Relaxed structures from a DFT study of AlMe3 adsorbed on bare Nb(110)

They can include metastable forms and reference structures, such as a clean host or a free molecule. Learned potentials proposed many of the starting structures, and made any amorphous part.

A slab (AlC3H9Nb64), relaxed in r2SCAN+rVV10 with the first 32 atoms held:
77
Lattice="11.4108 0 0 -3.8036 10.7582 0 0 0 28" pbc="T T F"
Nb 0.951 1.345 5
Nb 3.804 1.345 5
Nb 6.656 1.345 5
Nb 9.509 1.345 5
Nb 0 4.034 5
Nb 2.853 4.034 5
Nb 5.705 4.034 5
Nb 8.558 4.034 5
Nb -0.951 6.724 5
Nb 1.902 6.724 5
Nb 4.755 6.724 5
Nb 7.607 6.724 5
Nb -1.902 9.413 5
Nb 0.951 9.413 5
Nb 3.804 9.413 5
Nb 6.656 9.413 5
Nb 0 0 7.329
Nb 2.853 0 7.329
Nb 5.705 0 7.329
Nb 8.558 0 7.329
Nb -0.951 2.689 7.329
Nb 1.902 2.689 7.329
Nb 4.755 2.689 7.329
Nb 7.607 2.689 7.329
Nb -1.902 5.379 7.329
Nb 0.951 5.379 7.329
Nb 3.804 5.379 7.329
Nb 6.656 5.379 7.329
Nb -2.853 8.069 7.329
Nb 0 8.069 7.329
Nb 2.853 8.069 7.329
Nb 5.705 8.069 7.329
Nb 3.792 1.349 9.643
Nb 0.94 1.353 9.615
Nb 9.504 1.353 9.632
Nb -0.01 4.036 9.631
Nb 2.849 4.022 9.639
Nb -1.91 9.423 9.643
Nb 6.667 9.421 9.639
Nb 6.658 1.344 9.663
Nb 5.726 4.022 9.662
Nb 8.569 4.026 9.653
Nb -0.95 6.723 9.662
Nb 1.901 6.725 9.707
Nb 4.773 6.71 9.704
Nb 7.625 6.709 9.662
Nb 0.944 9.418 9.673
Nb 3.802 9.414 9.707
Nb 0.016 0.013 11.87
Nb 8.51 0.016 11.932
Nb 2.768 0.06 11.904
Nb 5.603 0.056 11.883
Nb 7.666 2.648 11.911
Nb 1.895 2.671 11.87
Nb 4.759 2.681 11.915
Nb 10.458 2.691 11.877
Nb 3.872 5.237 11.926
Nb -1.843 5.337 11.911
Nb 0.92 5.419 11.932
Nb -2.843 8.067 11.915
Nb -0.087 8.146 11.883
Nb 5.863 8.051 11.926
Nb 6.688 5.357 11.958
Nb 2.871 8.056 12.072
H 1.672 6.909 13.393
H 3.553 9.568 13.393
H 2.428 5.155 13.541
H 5.459 9.44 13.54
C 2.643 6.286 13.711
C 4.465 8.86 13.711
Al 4.798 6.693 14.061
H 2.526 6.336 14.8
H 4.379 8.956 14.8
C 5.046 6.509 15.997
H 4.967 5.46 16.295
H 6.041 6.853 16.291
H 4.315 7.074 16.582

A slab (AlC3H9Nb64), relaxed in r2SCAN+rVV10 with the first 32 atoms held:
77
Lattice="11.4108 0 0 -3.8036 10.7582 0 0 0 28" pbc="T T F"
Nb 0.951 1.345 5
Nb 3.804 1.345 5
Nb 6.656 1.345 5
Nb 9.509 1.345 5
Nb 0 4.034 5
Nb 2.853 4.034 5
Nb 5.705 4.034 5
Nb 8.558 4.034 5
Nb -0.951 6.724 5
Nb 1.902 6.724 5
Nb 4.755 6.724 5
Nb 7.607 6.724 5
Nb -1.902 9.413 5
Nb 0.951 9.413 5
Nb 3.804 9.413 5
Nb 6.656 9.413 5
Nb 0 0 7.329
Nb 2.853 0 7.329
Nb 5.705 0 7.329
Nb 8.558 0 7.329
Nb -0.951 2.689 7.329
Nb 1.902 2.689 7.329
Nb 4.755 2.689 7.329
Nb 7.607 2.689 7.329
Nb -1.902 5.379 7.329
Nb 0.951 5.379 7.329
Nb 3.804 5.379 7.329
Nb 6.656 5.379 7.329
Nb -2.853 8.069 7.329
Nb 0 8.069 7.329
Nb 2.853 8.069 7.329
Nb 5.705 8.069 7.329
Nb 0.948 1.329 9.625
Nb -0.965 6.728 9.64
Nb 4.746 6.735 9.639
Nb 7.617 6.73 9.593
Nb -1.89 9.419 9.618
Nb 0.947 9.409 9.645
Nb 6.678 9.396 9.638
Nb 6.667 1.329 9.712
Nb 9.522 1.33 9.666
Nb 3.8 1.364 9.697
Nb -0.012 4.039 9.682
Nb 5.692 4.027 9.689
Nb 8.573 4.036 9.651
Nb 2.833 4.051 9.709
Nb 1.881 6.724 9.674
Nb 3.803 9.406 9.664
Nb 6.646 5.435 11.811
Nb 2.84 0.013 11.875
Nb 1.862 2.691 11.933
Nb 10.466 2.657 11.907
Nb 9.464 5.356 11.942
Nb 0.804 5.463 11.898
Nb 5.732 8.032 11.905
Nb -2.844 8.056 11.88
Nb -0.029 8.097 11.89
Nb 2.825 8.078 11.897
Nb 4.889 10.637 11.875
Nb -3.724 10.725 11.896
Nb 1.932 10.74 11.947
Nb 7.653 2.667 11.979
Nb 3.798 5.388 11.994
Nb 4.687 2.75 12.057
H 7.038 1.11 13.356
H 5.156 1.362 13.579
C 3.058 3.802 13.685
C 6.215 1.855 13.756
H 2.006 3.498 13.96
Al 6.392 3.993 14.076
H 3.079 4.847 14.085
H 3.672 3.241 14.406
H 6.311 1.676 14.834
C 6.17 4.273 16.001
H 6.243 5.335 16.246
H 5.203 3.916 16.367
H 6.948 3.75 16.564

A slab (AlC3H9Nb64), relaxed in r2SCAN+rVV10 with the first 32 atoms held:
77
Lattice="11.4108 0 0 -3.8036 10.7582 0 0 0 28" pbc="T T F"
Nb 0.951 1.345 5
Nb 3.804 1.345 5
Nb 6.656 1.345 5
Nb 9.509 1.345 5
Nb 0 4.034 5
Nb 2.853 4.034 5
Nb 5.705 4.034 5
Nb 8.558 4.034 5
Nb -0.951 6.724 5
Nb 1.902 6.724 5
Nb 4.755 6.724 5
Nb 7.607 6.724 5
Nb -1.902 9.413 5
Nb 0.951 9.413 5
Nb 3.804 9.413 5
Nb 6.656 9.413 5
Nb 0 0 7.329
Nb 2.853 0 7.329
Nb 5.705 0 7.329
Nb 8.558 0 7.329
Nb -0.951 2.689 7.329
Nb 1.902 2.689 7.329
Nb 4.755 2.689 7.329
Nb 7.607 2.689 7.329
Nb -1.902 5.379 7.329
Nb 0.951 5.379 7.329
Nb 3.804 5.379 7.329
Nb 6.656 5.379 7.329
Nb -2.853 8.069 7.329
Nb 0 8.069 7.329
Nb 2.853 8.069 7.329
Nb 5.705 8.069 7.329
Nb 0.949 1.343 9.645
Nb 6.662 1.327 9.626
Nb -0.954 6.736 9.629
Nb -1.907 9.416 9.638
Nb 0.946 9.416 9.645
Nb 3.803 9.41 9.646
Nb 3.817 1.342 9.657
Nb 9.517 1.346 9.655
Nb -0.003 4.026 9.681
Nb 2.855 4.034 9.7
Nb 5.717 4.039 9.695
Nb 8.549 4.046 9.674
Nb 1.9 6.724 9.662
Nb 4.748 6.733 9.676
Nb 7.593 6.717 9.678
Nb 6.653 9.415 9.652
Nb 0.021 0.017 11.881
Nb 7.644 2.628 11.874
Nb 1.925 2.703 11.947
Nb 4.848 2.652 11.925
Nb 10.456 2.681 11.934
Nb 0.901 5.422 11.891
Nb 3.694 5.394 11.945
Nb 9.5 5.398 11.88
Nb 8.559 8.046 11.86
Nb -0.038 8.096 11.892
Nb 2.796 8.113 11.912
Nb 5.636 8.108 11.875
Nb 1.929 10.745 11.906
Nb 4.791 10.713 11.909
Nb -0.929 10.757 11.863
Nb 6.673 5.359 12.126
C 3.429 3.641 13.635
H 5.743 6.072 13.986
H 4.284 3.091 14.095
H 2.541 3.203 14.14
H 3.482 4.654 14.101
Al 8.085 4.235 14.193
C 6.491 5.499 14.598
H 5.868 4.869 15.244
H 6.961 6.267 15.221
H 9.63 3.026 15.867
C 8.809 3.741 15.944
H 9.183 4.63 16.461
H 8.033 3.297 16.576

The free adsorbate (AlC3H9), relaxed in r2SCAN+rVV10:
13
AlC3H9
Al -0.017 0.012 -0.009
C 1.02 -0.727 1.473
H 1.033 -1.819 1.483
H 0.58 -0.418 2.429
H 2.055 -0.377 1.486
C 0.47 1.755 -0.742
H 1.365 1.665 -1.368
H 0.729 2.473 0.043
H -0.307 2.204 -1.364
C -1.508 -1.016 -0.742
H -2.184 -0.426 -1.364
H -1.132 -1.833 -1.368
H -2.103 -1.493 0.042

A slab (AlC3H9Nb64), relaxed in rev-vdW-DF2 with the first 32 atoms held:
77
Lattice="11.4062 0 0 -3.8021 10.7539 0 0 0 27.9888" pbc="T T F"
Nb 0.951 1.345 4.998
Nb 3.803 1.345 4.998
Nb 6.653 1.345 4.998
Nb 9.505 1.345 4.998
Nb 0 4.032 4.998
Nb 2.852 4.032 4.998
Nb 5.703 4.032 4.998
Nb 8.555 4.032 4.998
Nb -0.951 6.721 4.998
Nb 1.901 6.721 4.998
Nb 4.753 6.721 4.998
Nb 7.604 6.721 4.998
Nb -1.901 9.409 4.998
Nb 0.951 9.409 4.998
Nb 3.803 9.409 4.998
Nb 6.653 9.409 4.998
Nb 0 0 7.326
Nb 2.852 0 7.326
Nb 5.703 0 7.326
Nb 8.555 0 7.326
Nb -0.951 2.688 7.326
Nb 1.901 2.688 7.326
Nb 4.753 2.688 7.326
Nb 7.604 2.688 7.326
Nb -1.901 5.377 7.326
Nb 0.951 5.377 7.326
Nb 3.803 5.377 7.326
Nb 6.653 5.377 7.326
Nb -2.852 8.066 7.326
Nb 0 8.066 7.326
Nb 2.852 8.066 7.326
Nb 5.703 8.066 7.326
Nb 0.941 1.351 9.625
Nb 9.497 1.353 9.636
Nb -0.011 4.037 9.636
Nb 2.846 4.023 9.645
Nb 6.661 9.418 9.646
Nb 3.794 1.347 9.65
Nb 6.654 1.344 9.667
Nb 5.72 4.022 9.667
Nb 8.563 4.027 9.658
Nb -0.951 6.721 9.667
Nb 1.9 6.724 9.707
Nb 4.77 6.709 9.705
Nb 7.619 6.709 9.666
Nb -1.907 9.416 9.65
Nb 0.947 9.412 9.68
Nb 3.799 9.41 9.707
Nb 0.01 0.009 11.875
Nb 5.609 0.048 11.893
Nb 8.504 0.017 11.934
Nb 2.775 0.053 11.903
Nb -0.95 2.688 11.878
Nb 1.896 2.676 11.875
Nb 4.755 2.684 11.917
Nb 7.654 2.651 11.912
Nb -1.85 5.342 11.912
Nb 3.87 5.254 11.932
Nb 0.918 5.418 11.933
Nb 5.841 8.043 11.933
Nb -2.847 8.065 11.917
Nb -0.076 8.137 11.892
Nb 6.685 5.355 11.957
Nb 2.872 8.051 12.081
H 1.667 6.91 13.427
H 3.546 9.567 13.428
H 2.41 5.144 13.565
H 5.459 9.456 13.565
C 2.639 6.277 13.733
C 4.467 8.862 13.733
Al 4.824 6.671 14.077
H 2.541 6.332 14.832
H 4.382 8.936 14.832
C 5.076 6.489 16.023
H 5.029 5.428 16.317
H 6.066 6.869 16.318
H 4.319 7.033 16.61

A slab (AlC3H9Nb64), relaxed in vdW-DF2 with the first 32 atoms held:
77
Lattice="11.7131 0 0 -3.9044 11.0433 0 0 0 28.742" pbc="T T F"
Nb 0.976 1.381 5.133
Nb 3.905 1.381 5.133
Nb 6.832 1.381 5.133
Nb 9.761 1.381 5.133
Nb 0 4.141 5.133
Nb 2.929 4.141 5.133
Nb 5.856 4.141 5.133
Nb 8.785 4.141 5.133
Nb -0.976 6.902 5.133
Nb 1.952 6.902 5.133
Nb 4.881 6.902 5.133
Nb 7.809 6.902 5.133
Nb -1.952 9.662 5.133
Nb 0.976 9.662 5.133
Nb 3.905 9.662 5.133
Nb 6.832 9.662 5.133
Nb 0 0 7.523
Nb 2.929 0 7.523
Nb 5.856 0 7.523
Nb 8.785 0 7.523
Nb -0.976 2.76 7.523
Nb 1.952 2.76 7.523
Nb 4.881 2.76 7.523
Nb 7.809 2.76 7.523
Nb -1.952 5.521 7.523
Nb 0.976 5.521 7.523
Nb 3.905 5.521 7.523
Nb 6.832 5.521 7.523
Nb -2.929 8.283 7.523
Nb 0 8.283 7.523
Nb 2.929 8.283 7.523
Nb 5.856 8.283 7.523
Nb 0.982 1.377 9.903
Nb 3.903 1.384 9.907
Nb 6.828 1.382 9.924
Nb 9.753 1.383 9.909
Nb -0.005 4.148 9.909
Nb 2.938 4.145 9.929
Nb 5.84 4.148 9.917
Nb 8.785 4.141 9.918
Nb -0.979 6.906 9.923
Nb 1.96 6.901 9.945
Nb 7.797 6.915 9.917
Nb -1.956 9.663 9.907
Nb 0.982 9.659 9.918
Nb 3.908 9.656 9.945
Nb 6.833 9.653 9.929
Nb 4.896 6.891 9.957
Nb 2.913 0.011 12.205
Nb 5.831 0.008 12.218
Nb 8.747 0.059 12.192
Nb 7.849 2.726 12.21
Nb 1.98 2.752 12.164
Nb 4.866 2.782 12.2
Nb 10.734 2.763 12.203
Nb -1.906 5.495 12.21
Nb 0.909 5.538 12.192
Nb 6.825 5.527 12.199
Nb -0.017 8.304 12.218
Nb 2.863 8.328 12.19
Nb 8.76 8.289 12.2
Nb -3.886 11.02 12.164
Nb 3.968 5.511 12.407
Nb 5.888 8.226 12.406
H 2.738 5.533 14.383
H 5.452 9.38 14.38
Al 5.501 6.465 14.733
C 3.585 5.737 15.071
C 5.542 8.515 15.07
H 3.7 4.819 15.654
H 3.178 6.515 15.731
H 4.672 8.637 15.727
H 6.445 8.715 15.654
H 6.767 4.497 15.917
H 7.779 5.947 15.923
C 6.751 5.586 16.021
H 6.42 5.811 17.043

A slab (AlC3H9Nb64), relaxed in rev-vdW-DF2 with the first 32 atoms held:
77
Lattice="11.4062 0 0 -3.8021 10.7539 0 0 0 27.9888" pbc="T T F"
Nb 0.951 1.345 4.998
Nb 3.803 1.345 4.998
Nb 6.653 1.345 4.998
Nb 9.505 1.345 4.998
Nb 0 4.032 4.998
Nb 2.852 4.032 4.998
Nb 5.703 4.032 4.998
Nb 8.555 4.032 4.998
Nb -0.951 6.721 4.998
Nb 1.901 6.721 4.998
Nb 4.753 6.721 4.998
Nb 7.604 6.721 4.998
Nb -1.901 9.409 4.998
Nb 0.951 9.409 4.998
Nb 3.803 9.409 4.998
Nb 6.653 9.409 4.998
Nb 0 0 7.326
Nb 2.852 0 7.326
Nb 5.703 0 7.326
Nb 8.555 0 7.326
Nb -0.951 2.688 7.326
Nb 1.901 2.688 7.326
Nb 4.753 2.688 7.326
Nb 7.604 2.688 7.326
Nb -1.901 5.377 7.326
Nb 0.951 5.377 7.326
Nb 3.803 5.377 7.326
Nb 6.653 5.377 7.326
Nb -2.852 8.066 7.326
Nb 0 8.066 7.326
Nb 2.852 8.066 7.326
Nb 5.703 8.066 7.326
Nb 0.947 1.331 9.63
Nb -0.96 6.725 9.646
Nb 4.745 6.731 9.642
Nb 7.613 6.729 9.601
Nb -1.89 9.419 9.627
Nb 0.949 9.407 9.646
Nb 6.672 9.396 9.644
Nb 6.664 1.331 9.716
Nb 9.514 1.333 9.672
Nb 3.8 1.364 9.701
Nb -0.008 4.035 9.683
Nb 2.837 4.047 9.711
Nb 5.691 4.027 9.695
Nb 8.568 4.035 9.656
Nb 1.887 6.721 9.677
Nb 3.802 9.404 9.667
Nb 6.641 5.428 11.824
Nb 2.845 0.021 11.885
Nb 1.865 2.697 11.94
Nb 10.459 2.66 11.914
Nb 9.463 5.353 11.937
Nb 0.816 5.458 11.894
Nb 5.727 8.031 11.904
Nb -2.845 8.055 11.882
Nb -0.024 8.101 11.891
Nb 2.83 8.073 11.903
Nb 4.88 10.644 11.882
Nb -3.726 10.73 11.897
Nb 1.934 10.73 11.948
Nb 7.65 2.667 11.99
Nb 3.792 5.383 12
Nb 4.693 2.747 12.062
H 7.039 1.091 13.395
H 5.145 1.346 13.588
C 3.088 3.775 13.706
C 6.211 1.842 13.774
H 2.035 3.453 13.989
Al 6.409 3.996 14.095
H 3.1 4.83 14.104
H 3.719 3.218 14.427
H 6.288 1.679 14.864
C 6.179 4.288 16.029
H 6.276 5.358 16.267
H 5.193 3.954 16.388
H 6.948 3.746 16.602

A slab (AlC3H9Nb64), relaxed in vdW-DF2 with the first 32 atoms held:
77
Lattice="11.7131 0 0 -3.9044 11.0433 0 0 0 28.742" pbc="T T F"
Nb 0.976 1.381 5.133
Nb 3.905 1.381 5.133
Nb 6.832 1.381 5.133
Nb 9.761 1.381 5.133
Nb 0 4.141 5.133
Nb 2.929 4.141 5.133
Nb 5.856 4.141 5.133
Nb 8.785 4.141 5.133
Nb -0.976 6.902 5.133
Nb 1.952 6.902 5.133
Nb 4.881 6.902 5.133
Nb 7.809 6.902 5.133
Nb -1.952 9.662 5.133
Nb 0.976 9.662 5.133
Nb 3.905 9.662 5.133
Nb 6.832 9.662 5.133
Nb 0 0 7.523
Nb 2.929 0 7.523
Nb 5.856 0 7.523
Nb 8.785 0 7.523
Nb -0.976 2.76 7.523
Nb 1.952 2.76 7.523
Nb 4.881 2.76 7.523
Nb 7.809 2.76 7.523
Nb -1.952 5.521 7.523
Nb 0.976 5.521 7.523
Nb 3.905 5.521 7.523
Nb 6.832 5.521 7.523
Nb -2.929 8.283 7.523
Nb 0 8.283 7.523
Nb 2.929 8.283 7.523
Nb 5.856 8.283 7.523
Nb 0.976 1.379 9.906
Nb 3.918 1.376 9.918
Nb 6.836 1.371 9.894
Nb 9.767 1.381 9.917
Nb 0 4.132 9.937
Nb 8.782 4.148 9.939
Nb -0.984 6.915 9.895
Nb 1.951 6.904 9.919
Nb 4.871 6.908 9.932
Nb 7.8 6.889 9.935
Nb -1.955 9.665 9.899
Nb 0.974 9.665 9.908
Nb 3.903 9.662 9.907
Nb 6.826 9.666 9.916
Nb 2.929 4.142 9.963
Nb 5.875 4.142 9.954
Nb 0.018 0.03 12.192
Nb 5.88 0.001 12.211
Nb -0.943 2.738 12.225
Nb 4.966 2.723 12.241
Nb 7.836 2.728 12.226
Nb 9.738 5.535 12.228
Nb 0.916 5.57 12.19
Nb -0.041 8.309 12.203
Nb 2.898 8.301 12.219
Nb 5.786 8.315 12.181
Nb 8.786 8.264 12.179
Nb -0.946 11.032 12.177
Nb 4.908 11.013 12.213
Nb 1.968 2.777 12.264
Nb 3.793 5.533 12.255
Nb 6.884 5.479 12.359
C 3.55 3.706 14.06
H 4.393 3.154 14.522
H 2.648 3.274 14.533
H 3.608 4.722 14.5
H 5.954 6.231 14.511
Al 8.165 4.448 14.636
C 6.631 5.686 15.194
H 5.974 5.078 15.828
H 7.095 6.46 15.814
H 9.894 3.043 16.003
C 9.096 3.748 16.245
H 9.537 4.576 16.811
H 8.387 3.241 16.909

A slab (Nb64), relaxed in vdW-DF2 with the first 32 atoms held:
64
Lattice="11.7131 0 0 -3.9044 11.0433 0 0 0 28.742" pbc="T T F"
Nb 0.976 1.381 5.133
Nb 3.905 1.381 5.133
Nb 6.832 1.381 5.133
Nb 9.761 1.381 5.133
Nb 0 4.141 5.133
Nb 2.929 4.141 5.133
Nb 5.856 4.141 5.133
Nb 8.785 4.141 5.133
Nb -0.976 6.902 5.133
Nb 1.952 6.902 5.133
Nb 4.881 6.902 5.133
Nb 7.809 6.902 5.133
Nb -1.952 9.662 5.133
Nb 0.976 9.662 5.133
Nb 3.905 9.662 5.133
Nb 6.832 9.662 5.133
Nb 0 0 7.523
Nb 2.929 0 7.523
Nb 5.856 0 7.523
Nb 8.785 0 7.523
Nb -0.976 2.76 7.523
Nb 1.952 2.76 7.523
Nb 4.881 2.76 7.523
Nb 7.809 2.76 7.523
Nb -1.952 5.521 7.523
Nb 0.976 5.521 7.523
Nb 3.905 5.521 7.523
Nb 6.832 5.521 7.523
Nb -2.929 8.283 7.523
Nb 0 8.283 7.523
Nb 2.929 8.283 7.523
Nb 5.856 8.283 7.523
Nb 0.977 1.38 9.923
Nb 3.905 1.38 9.923
Nb 6.834 1.379 9.923
Nb 9.762 1.38 9.923
Nb 0.001 4.14 9.923
Nb 2.929 4.141 9.923
Nb 5.858 4.14 9.923
Nb 8.786 4.14 9.923
Nb -0.975 6.901 9.922
Nb 1.953 6.901 9.922
Nb 4.882 6.901 9.923
Nb 7.81 6.901 9.923
Nb -1.952 9.663 9.923
Nb 0.977 9.662 9.923
Nb 3.905 9.662 9.923
Nb 6.833 9.662 9.923
Nb 0.002 -0.001 12.212
Nb 2.929 0 12.21
Nb 8.787 -0.001 12.211
Nb -0.974 2.76 12.21
Nb 1.953 2.76 12.212
Nb 4.882 2.76 12.21
Nb 7.81 2.759 12.21
Nb -1.95 5.521 12.21
Nb 0.978 5.52 12.21
Nb 3.907 5.519 12.21
Nb 6.835 5.52 12.21
Nb -2.927 8.282 12.21
Nb 0.003 8.28 12.21
Nb 2.929 8.281 12.21
Nb 5.86 8.281 12.209
Nb 1.956 11.041 12.21
